Relaxed structures: P63/m Ba4Ta2O9(0001) on C2/c CaAl4O7(11-1)

4 cells of Ba4Ta2O9(0001) on 2 of CaAl4O7(11-1), with [1-100] along [011]; the film is strained by +4.6% and −3.6% in the plane and −0.5% along its normal. The learned potential PET-MAD placed the film on the substrate, for up to three pairs of terminations. DFT then relaxed up to 6 Å on each side of the interface, with the rest of the substrate held and the rest of the film rigid, and the same atoms of each slab alone.

The interface (Al64Ba48Ca16O220Ta24), relaxed in r2SCAN+rVV10:
372
Lattice="6.3216 8.2568 0 -9.2673 8.2568 0 0 0 56" pbc="T T F"
O -3.241 8.442 6.901
O 4.553 8.442 6.901
O -4.611 11.002 7.142
O 3.184 11.002 7.142
O -7.593 10.016 7.255
O 0.201 10.016 7.255
Al -6.27 11.004 7.264
Al 1.524 11.004 7.264
O -2.423 5.603 7.418
O -3.896 13.859 7.418
Al -2.221 7.266 7.519
Al -3.694 15.522 7.519
Al -3.67 9.759 7.919
Al 4.124 9.759 7.919
O 2.724 4.308 8.05
O 1.252 12.564 8.05
Al 1.361 5.25 8.532
O -6.215 6.902 8.544
O 1.58 6.902 8.544
Al -0.112 13.506 8.532
Al -3.393 4.862 8.598
Al -4.866 13.119 8.598
Al 0.794 1.302 8.666
O -0.734 2.226 8.677
O -1.127 7.874 8.678
Al -0.678 9.559 8.666
O -2.207 10.482 8.677
O -2.6 16.131 8.678
O -4.562 9.165 9.321
O 3.232 9.165 9.321
O 0.05 4.788 9.459
O -1.423 13.045 9.459
Al -5.049 7.548 9.646
Al 2.745 7.548 9.646
O -2.75 3.791 9.81
O -3.837 6.208 9.822
O 3.957 6.208 9.822
O -4.223 12.048 9.81
Al -1.026 3.491 9.867
Al -2.499 11.747 9.867
O -7.687 9.92 10.205
O 0.108 9.92 10.205
Ca -0.261 6.936 10.524
Ca -1.734 15.193 10.524
Ca -5.536 10.429 11.006
Ca 2.258 10.429 11.006
O -5.928 7.63 11.17
O 1.866 7.63 11.17
O -0.571 2.93 11.496
Al -3.424 5.55 11.467
O -2.044 11.187 11.496
Al -4.896 13.807 11.467
Al 0.689 1.679 11.732
O -1.685 5.432 11.717
Al -0.783 9.936 11.732
O -3.158 13.689 11.717
O -4.516 4.287 11.92
O 3.279 4.287 11.92
O -9.148 8.319 12.005
O -1.353 8.319 12.005
Al -0.861 4.234 12.704
O -3.74 6.855 12.741
O 4.054 6.855 12.741
Al -2.334 12.491 12.704
Al -5.257 7.807 12.752
Al 2.537 7.807 12.752
O 1.721 2.277 13.018
O -4.764 9.481 12.976
O 3.031 9.481 12.976
O 0.248 10.534 13.018
Al 2.214 3.951 13.242
Al 0.741 12.208 13.242
O 0.697 4.902 13.253
Al -2.182 7.524 13.29
Al 5.613 7.524 13.29
O -0.776 13.159 13.253
O -1.69 3.439 13.989
O -6.378 7.506 14.038
O 1.417 7.506 14.038
O -3.163 11.695 13.989
O -1.366 6.344 14.298
Al -3.744 10.086 14.257
Al 4.051 10.086 14.257
O -2.839 14.601 14.298
Al 0.374 6.202 14.463
O -2.524 8.801 14.517
O 5.27 8.801 14.517
Al -1.099 14.458 14.463
O 2.892 4.173 14.835
O 1.42 12.429 14.835
Ca -6.804 9.57 15.033
Ca 0.991 9.57 15.033
Ca -2.75 4.79 15.563
Ca -4.223 13.047 15.563
O -4.652 10.188 15.761
O 3.143 10.188 15.761
O 0.765 5.559 16.079
Al -2.134 8.159 16.133
Al 5.661 8.159 16.133
O -0.708 13.816 16.079
Al 1.984 4.274 16.339
O -8.188 8.016 16.298
O -0.394 8.016 16.298
Al 0.512 12.531 16.339
O 1.403 2.665 16.607
O -3.176 6.854 16.558
O 4.618 6.854 16.558
O -0.07 10.922 16.607
O -0.984 1.201 17.343
Al -7.372 6.837 17.306
Al 0.422 6.836 17.306
O -2.456 9.458 17.343
Al -3.973 10.409 17.355
Al 3.821 10.409 17.355
O -2.007 3.827 17.579
O -4.79 4.879 17.62
O 3.005 4.879 17.62
O -3.48 12.084 17.579
Al -4.297 6.554 17.844
Al 3.498 6.554 17.844
Al 0.575 1.87 17.892
O -5.814 7.505 17.856
O 1.981 7.505 17.856
Al -0.898 10.126 17.892
O -0.406 6.041 18.591
O -5.094 10.109 18.641
O 2.701 10.109 18.641
O -1.879 14.298 18.591
Al -0.987 4.432 18.86
O -7.877 8.947 18.901
O -0.082 8.947 18.901
Al -2.46 12.689 18.86
O 0.233 3.147 19.12
Al -6.136 8.804 19.065
Al 1.658 8.804 19.065
O -1.24 11.404 19.12
O 4.144 6.665 19.48
O -3.662 6.846 19.461
Ca -5.452 12.18 19.56
Ca -4.07 3.877 19.69
Ca -1.549 7.589 19.975
Ca -2.931 15.752 20.156
O -1.924 4.441 20.322
O -3.301 12.711 20.423
O 2 8.019 20.678
O -5.775 8.196 20.672
Al 0.648 2.655 20.802
O 0.834 10.589 20.78
Al -0.881 10.862 20.791
O -6.883 10.73 20.883
Al 3.346 6.848 21.048
Al -4.519 6.959 21.008
O -1.993 9.583 21.116
O -0.288 1.334 21.421
O -4.897 5.295 21.351
O 3.158 5.107 21.582
Al -1.219 4.954 21.807
O -0.883 6.646 21.848
Al 1.559 9.386 21.799
Al -6.064 9.516 21.827
O -1.838 14.741 21.798
O 0.366 4.056 21.912
O 3.146 10.167 21.943
Al -2.515 13.146 21.959
O -1.015 12.124 22.086
O 4.366 7.586 22.232
O -4.608 10.432 22.343
O -3.75 7.769 22.383
Al 4.625 9.281 22.4
Al -2.987 9.397 22.525
Al 1.789 4.816 22.703
Al 0.547 12.859 22.694
Al -5.079 12.123 22.8
O 0.573 8.912 23.121
O -2.247 4.5 23.154
Al -7.395 7.081 23.246
O -6.887 8.794 23.161
O -3.702 13.022 23.239
Al -3.104 3.002 23.344
Al -0.124 7.315 23.325
O 1.23 6.192 23.513
O 1.533 11.689 23.624
O -6.1 5.982 23.744
O 2.728 3.749 23.778
O -1.772 1.872 24.01
O -2.407 9.716 24.102
Ca -3.358 6.24 24.16
O -2.213 15.457 24.527
O -1.295 7.03 24.585
Ca 0.648 1.159 24.676
Ca -0.246 10.349 24.824
Ba -4.877 9.081 24.995
Ba -0.308 4.646 25.098
Ca -4.231 14.783 25.089
O -4.395 6.745 26.294
O -6.966 9.39 26.429
O 0.027 2.6 26.546
O 3.317 7.365 26.518
O 0.764 8.878 26.52
O -1.325 11.582 26.537
O -3.848 13.12 26.612
Ba -0.853 14.316 26.603
O -2.124 5.147 26.696
O 1.677 12.055 26.716
O 6.084 8.114 26.75
O 0.883 5.856 26.897
O -3.929 10.159 26.928
Ba 3.733 10.168 26.925
Ba -1.759 8.064 26.955
Ba 2.895 4.045 27.077
Ta 1.68 7.479 27.444
Ta -3.836 5.285 27.483
Ta -2.939 11.671 27.497
Ta 0.788 1.182 27.624
O 1.596 2.614 28.941
O -5.329 5.464 28.927
O -3.051 6.748 28.925
O 2.434 8.82 28.876
Ba 0.404 10.984 28.899
O -2.214 12.986 28.912
O -3.047 4.057 29.02
Ba -0.467 4.859 29.031
O 2.49 6.166 29.012
Ba 5.035 6.825 28.972
O 0.139 7.524 28.999
O -7.644 8.196 28.988
O -2.191 10.339 28.986
O -4.531 11.716 29.049
O -0.717 1.333 29.055
Ba -5.026 8.982 29.082
Ta 1.673 7.527 30.445
Ta 0.819 1.351 30.508
Ta -3.801 5.468 30.452
Ta -2.961 11.668 30.461
Ba 2.893 4.107 30.909
Ba -1.741 8.235 30.909
Ba 3.737 10.3 30.909
Ba -0.897 14.428 30.909
O -0.078 2.77 31.34
O -2.12 5.645 31.288
O 1.021 5.977 31.3
O -4.712 6.899 31.34
O 3.358 7.709 31.288
O 0.766 8.963 31.34
O -6.753 9.773 31.288
O -3.613 10.105 31.3
O -1.276 11.838 31.288
O 1.865 12.17 31.3
O -3.868 13.091 31.34
O -2.769 16.298 31.3
Ba -0.441 4.784 33.061
Ba 5.037 6.848 33.061
Ba -5.074 8.912 33.061
Ba 0.403 10.976 33.061
O -1.906 3.589 34.818
O 1.229 3.929 34.843
O 3.572 5.653 34.818
O -0.813 6.797 34.778
O -6.539 7.717 34.818
O -3.404 8.057 34.843
O 4.665 8.862 34.778
O -1.062 9.782 34.818
O 2.073 10.122 34.843
O -5.447 10.926 34.778
O 0.031 12.99 34.778
O -2.561 14.25 34.843
Ba 0.853 1.336 35.214
Ba -3.78 5.465 35.214
Ba 1.697 7.529 35.214
Ba -2.936 11.658 35.214
Ta 2.916 4.091 35.66
Ta -1.718 8.22 35.66
Ta 3.76 10.284 35.66
Ta -0.874 14.412 35.66
O -1.025 2.056 37.147
O -3.359 3.363 37.147
Ba -0.467 4.726 37.146
O 2.119 5.427 37.147
O -5.659 6.185 37.147
O -2.433 6.848 37.147
Ba 5.011 6.79 37.146
O -7.992 7.491 37.147
O -0.181 8.249 37.147
Ba -5.1 8.854 37.146
O 3.045 8.913 37.147
O -2.515 9.555 37.147
Ba 0.377 10.918 37.146
O -7.066 10.977 37.147
O -4.815 12.377 37.147
O -1.589 13.041 37.147
Ta 2.914 4.093 38.632
Ta -1.72 8.221 38.632
Ta 3.758 10.285 38.632
Ta -0.876 14.414 38.632
Ba 0.854 1.336 39.085
Ba -3.78 5.465 39.085
Ba 1.698 7.529 39.085
Ba -2.936 11.657 39.085
O -1.908 3.59 39.476
O 1.23 3.926 39.455
O 3.57 5.655 39.476
O -0.814 6.799 39.515
O -6.541 7.719 39.476
O -3.403 8.055 39.455
O 4.663 8.863 39.515
O -1.064 9.783 39.476
O 2.074 10.119 39.455
O -5.448 10.928 39.515
O 0.03 12.992 39.515
O -2.559 14.247 39.455
Ba -0.443 4.786 41.231
Ba 5.035 6.85 41.231
Ba -5.076 8.915 41.231
Ba 0.401 10.979 41.231
O -0.079 2.772 42.951
O -2.122 5.646 43
O 1.02 5.977 42.991
O -4.713 6.9 42.951
O 3.355 7.71 43
O 0.765 8.964 42.951
O -6.756 9.774 43
O -3.613 10.106 42.991
O -1.278 11.839 43
O 1.864 12.17 42.991
O -3.869 13.093 42.951
O -2.769 16.298 42.991
Ba 2.891 4.108 43.379
Ba -1.743 8.236 43.379
Ba 3.735 10.3 43.379
Ba -0.899 14.429 43.379
Ta 0.831 1.35 43.829
Ta -3.802 5.479 43.829
Ta 1.675 7.543 43.829
Ta -2.958 11.671 43.829
Ba 5.068 6.898 45.215
Ba 0.435 11.027 45.215
O -0.71 1.283 45.291
O 1.57 2.672 45.312
O -3.019 4.087 45.285
O -5.344 5.412 45.291
O -3.063 6.8 45.312
O 0.126 7.546 45.323
O -7.652 8.215 45.285
O 2.366 8.97 45.323
O -4.508 11.675 45.323
O -2.268 13.098 45.323
O 2.482 6.312 45.362
O -2.152 10.441 45.362
Ba -0.428 4.897 45.47
Ba -5.062 9.025 45.47
Ta 0.852 1.29 46.8
Ta -3.781 5.419 46.8
Ta 1.612 7.633 46.828
Ta -3.022 11.761 46.828
Ba -2.452 2.199 47.166
Ba -7.086 6.327 47.166
Ba 2.686 4.019 47.312
Ba -1.948 8.147 47.312
O -2.097 5.466 47.54
O -6.73 9.595 47.54
O 0.028 2.745 47.621
O 1.058 6.077 47.642
O -4.606 6.874 47.621
O -3.576 10.205 47.642
O 0.538 9.02 47.68
O 1.764 12.119 47.663
O -4.096 13.149 47.68
O -2.87 16.248 47.663
O 3.25 7.96 47.813
O -1.383 12.088 47.813
Ba 4.919 6.836 49.106
Ba 0.285 10.964 49.106
